Relaxed structures from a DFT study of one N2 molecule in amorphous Ta2O5

They can include metastable forms, forms that only their symmetry keeps from distorting, and reference structures, such as a clean host or a free molecule. Many lattices were held, and may come from another functional. Learned potentials proposed many of the starting structures, and made any amorphous part.

A cell of the film with one added N2 (2 N, 75 O and 30 Ta atoms), relaxed in r2SCAN+rVV10:
107
Lattice="11.1904 -0.1699 0.1447 -0.1699 11.0845 -0.0022 0.1446 -0.0031 11.2043" pbc="T T T"
O 7.978 1.12 0.293
O 1.658 4.682 0.527
Ta 5.53 8.948 0.554
Ta 0.67 6.275 0.862
O 9.154 8.605 0.856
O 2.692 7.306 1.053
O 5.714 1.478 1.222
O 0.444 8.22 1.341
O 4.018 9.981 1.262
O 6.818 10.161 1.311
Ta 2.303 9.158 1.49
O 3.513 2.653 1.579
O 10.171 5.575 1.602
Ta 4.51 6.122 1.568
O 0.814 10.478 2.012
O 9.102 10.788 1.971
O 5.173 7.85 2.115
O 5.902 5.175 2.334
Ta 10.258 9.186 2.302
Ta 7.611 0.87 2.383
O 7.498 2.812 2.512
Ta 4.54 1.674 2.863
O 3.339 5.512 2.928
O 0.897 6.154 2.888
O 0.483 1.555 3.148
O 6.097 0.51 3.447
O 10.139 3.548 3.382
O 9.71 7.681 3.416
O 2.353 9.252 3.446
O 8.238 5.358 3.604
Ta 10.178 5.459 3.551
O 3.092 0.799 3.696
Ta 6.827 4.138 3.707
Ta 1.355 0.019 3.912
O 8.787 1.061 3.944
O 5.064 3.081 3.877
O 10.629 9.768 4.25
Ta 2.202 5.784 4.432
Ta 10.287 2.02 4.466
O 4.605 9.61 4.814
O 0.372 4.978 4.881
O 7.876 9.238 5.025
O 7.57 3.096 5.193
O 3.865 6.847 5.19
O 1.515 7.43 5.166
Ta 2.997 8.693 5.342
O 9.833 6.314 5.39
Ta 9.455 8.267 5.391
O 0.53 1.077 5.454
O 2.734 4.303 5.469
O 6.12 5.082 5.573
O 1.741 10.237 5.745
Ta 6.171 9.854 5.894
O 7.18 0.471 6.137
O 10.09 2.989 6.081
O 5.922 7.953 6.223
Ta 10.464 4.804 6.7
Ta 5.205 6.303 6.714
O 10.678 8.873 6.742
O 9.711 0.108 6.87
Ta 7.173 3.601 6.944
Ta 0.165 10.858 6.93
O 8.461 7.602 7.003
O 5.611 2.502 7.25
O 3.326 8.654 7.229
O 4.795 10.821 7.154
O 3.087 2.138 7.319
O 8.672 4.81 7.298
Ta 2.595 3.965 7.402
O 0.757 4.126 7.489
O 3.605 5.638 7.504
Ta 8.11 0.456 7.834
O 11.107 6.349 7.754
O 7.099 9.666 7.768
O 8.13 2.353 8.046
O 6.05 4.838 8.084
Ta 4.565 1.211 8.179
O 0.566 0.989 8.393
O 5.901 7.124 8.547
O 0.937 9.673 8.537
Ta 7.759 7.994 8.677
Ta 0.126 7.794 8.887
O 3.107 0.09 9.037
Ta 3.063 9.179 9.05
O 6.391 0.792 9.202
O 2.807 3.943 9.304
O 9.582 8.404 9.307
O 8.931 -0.135 9.426
O 2.072 7.632 9.373
O 7.925 6.292 9.786
N 10.088 3.712 9.93
Ta 6.239 5.572 9.895
Ta 1.22 0.3 10.059
O 4.596 2.218 10.131
O 4.601 9.079 10.085
O 7.243 9.041 10.389
O 6.904 3.79 10.477
O 11.183 6.512 10.539
Ta 6.484 1.988 10.71
N 10.272 3.091 10.835
O 1.837 1.854 10.884
O 2.038 9.843 10.883
O 10.659 10.703 11.019
Ta 3.059 3.377 11.084
O 4.53 4.885 11.197
O 5.735 6.985 11.166
Ta 8.682 10.227 11.197

A cell of the film with one added N2 (2 N, 75 O and 30 Ta atoms), relaxed in r2SCAN+rVV10:
107
Lattice="11.1904 -0.1699 0.1447 -0.1699 11.0845 -0.0022 0.1446 -0.0031 11.2043" pbc="T T T"
O 5.623 6.975 0.115
O 8.041 1.233 0.29
Ta 5.484 9.018 0.542
O 1.55 4.559 0.551
Ta 0.626 6.214 0.838
O 2.531 7.083 0.865
O 9.175 8.615 0.872
O 4.015 10.203 1.149
O 5.753 1.601 1.213
O 6.762 10.33 1.198
O 0.498 8.194 1.352
Ta 4.332 6.055 1.513
Ta 2.479 8.995 1.489
O 3.48 2.62 1.583
O 10.092 5.627 1.619
O 4.411 8.017 1.943
O 0.951 10.433 1.994
O 9.084 10.789 1.978
N 6.906 7.995 2.293
Ta 10.352 9.207 2.273
Ta 7.642 0.958 2.353
O 5.796 5.336 2.44
O 7.49 2.893 2.529
Ta 4.55 1.653 2.838
O 3.251 5.431 2.919
O 0.874 6.132 2.884
O 0.546 1.535 3.122
O 10.191 3.557 3.339
N 7.065 7.632 3.331
O 6.139 0.536 3.409
O 9.766 7.713 3.421
O 2.409 9.18 3.431
Ta 10.164 5.473 3.547
O 8.229 5.331 3.616
O 3.155 0.756 3.728
Ta 6.764 4.182 3.722
O 5.036 3.08 3.846
Ta 1.408 -0.002 3.881
O 8.82 1.128 3.922
O 10.678 9.79 4.213
Ta 10.345 2.038 4.427
Ta 2.166 5.764 4.45
O 4.664 9.589 4.809
O 0.361 4.973 4.89
O 7.94 9.318 5.111
O 7.494 3.128 5.212
O 3.882 6.827 5.18
O 1.528 7.424 5.181
Ta 3.036 8.674 5.317
O 0.566 1.074 5.443
O 9.811 6.314 5.386
Ta 9.485 8.284 5.392
O 2.701 4.293 5.504
O 6.097 5.111 5.612
O 1.786 10.216 5.727
O 10.064 2.988 6.042
Ta 6.183 9.878 5.954
O 7.207 0.498 6.177
O 5.952 7.965 6.265
Ta 10.443 4.792 6.697
O 10.705 8.903 6.721
Ta 5.19 6.325 6.755
O 9.756 0.141 6.928
Ta 0.21 10.879 6.923
Ta 7.141 3.617 6.973
O 8.485 7.61 7.013
O 3.387 8.63 7.214
O 4.814 10.832 7.157
O 5.597 2.514 7.29
O 8.675 4.798 7.338
O 3.077 2.139 7.378
Ta 2.56 3.963 7.437
O 0.709 4.111 7.517
O 3.59 5.626 7.523
O 11.107 6.357 7.711
O 7.126 9.687 7.81
Ta 8.141 0.484 7.865
O 8.113 2.376 8.098
O 6.052 4.876 8.115
Ta 4.564 1.208 8.221
O 0.621 0.925 8.44
O 0.985 9.626 8.531
O 5.894 7.153 8.608
Ta 7.791 8.01 8.683
Ta 0.144 7.765 8.871
Ta 3.074 9.111 9.031
O 3.151 0.023 9.06
O 6.393 0.785 9.221
O 2.747 3.945 9.334
O 2.092 7.548 9.282
O 9.607 8.407 9.3
O 8.942 -0.127 9.469
O 7.946 6.312 9.803
Ta 6.256 5.628 9.938
Ta 1.254 0.177 10.1
O 4.595 2.221 10.127
O 4.62 9.016 10.095
O 7.249 9.015 10.427
O 6.889 3.845 10.489
O 11.179 6.468 10.506
Ta 6.526 2.025 10.697
O 1.841 1.757 10.898
O 2.075 9.691 10.877
Ta 2.994 3.302 11.091
O 10.685 10.634 11.065
O 4.467 4.854 11.198
Ta 8.667 10.226 11.225

A cell of the film with one added N2 (2 N, 75 O and 30 Ta atoms), relaxed in r2SCAN+rVV10:
107
Lattice="11.1904 -0.1699 0.1447 -0.1699 11.0845 -0.0022 0.1446 -0.0031 11.2043" pbc="T T T"
O 5.77 7.003 0.084
O 5.463 1.126 0.187
Ta 8.525 10.376 0.184
Ta 5.588 8.964 0.542
O 1.714 4.711 0.638
O 7.997 1.26 0.758
Ta 0.677 6.236 0.81
O 9.183 8.694 0.884
O 2.669 7.317 0.988
O 0.442 8.232 1.3
O 3.989 10.125 1.28
O 3.708 2.78 1.393
O 6.793 10.206 1.38
Ta 2.253 9.123 1.527
O 10.182 5.562 1.576
Ta 4.451 6.171 1.573
Ta 4.272 1.04 1.763
O 0.751 10.463 2.007
O 5.022 7.932 2.108
O 9.12 10.773 2.14
O 5.75 5.125 2.411
Ta 10.28 9.155 2.374
Ta 7.633 0.775 2.777
O 7.455 2.81 2.774
O 5.675 1.203 2.853
O 0.874 6.263 2.881
O 3.313 5.664 3.002
O 2.982 0.638 3.144
O 0.516 1.646 3.172
O 10.069 3.637 3.374
O 8.226 5.519 3.434
O 2.318 9.146 3.427
Ta 10.211 5.537 3.534
O 9.788 7.675 3.498
Ta 6.917 4.299 3.731
Ta 1.327 0.081 3.898
O 6.777 10.53 3.912
O 8.92 1.143 4.173
N 4.86 3.177 4.32
O 10.733 9.773 4.299
Ta 10.376 2.19 4.523
Ta 2.134 5.938 4.474
N 3.978 2.609 4.684
O 4.529 9.627 4.706
O 0.344 5.028 4.859
O 1.441 7.55 5.241
O 7.615 3.316 5.277
O 3.829 6.957 5.288
O 9.69 6.243 5.41
Ta 3.005 8.788 5.385
O 8.163 9.261 5.358
O 0.504 1.147 5.49
Ta 9.624 8.246 5.533
O 2.656 4.53 5.583
O 6.149 5.248 5.623
Ta 6.197 9.994 5.66
O 1.822 10.394 5.725
O 7.264 0.644 6.157
O 10.05 3.037 6.17
O 5.971 8.113 6.157
Ta 10.409 4.874 6.747
O 4.975 -0.061 6.797
Ta 5.253 6.474 6.76
O 10.818 8.971 6.855
Ta 7.159 3.682 7.046
Ta 0.262 10.983 7.005
O 5.564 2.654 7.062
O 8.61 7.581 7.17
O 9.791 0.147 7.274
O 2.991 2.355 7.313
O 3.398 8.796 7.282
O 0.69 4.213 7.48
Ta 2.543 4.163 7.507
O 8.716 4.805 7.532
O 3.704 5.739 7.595
O 11.094 6.46 7.729
Ta 8.022 0.455 7.821
O 7.175 9.729 7.837
Ta 4.516 1.324 7.983
O 6.089 4.924 8.151
O 7.937 2.407 8.302
O 0.735 1.14 8.422
O 5.98 7.214 8.588
O 0.98 9.805 8.623
Ta 7.818 8.059 8.751
O 6.18 0.827 8.948
Ta 0.108 7.891 8.893
O 3.2 0.14 8.979
Ta 3.074 9.255 9.095
O 2.367 4.351 9.393
O 2.039 7.722 9.35
O 9.625 8.636 9.384
O 4.371 2.617 9.655
O 8.434 0.405 9.805
O 8.01 6.355 9.838
Ta 6.352 5.561 9.967
Ta 1.234 0.382 10.106
O 4.603 9.074 10.169
Ta 7.015 1.842 10.429
O 6.926 3.761 10.523
O 11.184 6.538 10.49
O 7.297 9.122 10.478
O 1.972 1.873 10.924
Ta 3.186 3.485 10.851
O 2.063 9.946 10.926
O 10.741 -0.155 10.976
O 4.54 5.042 11.114
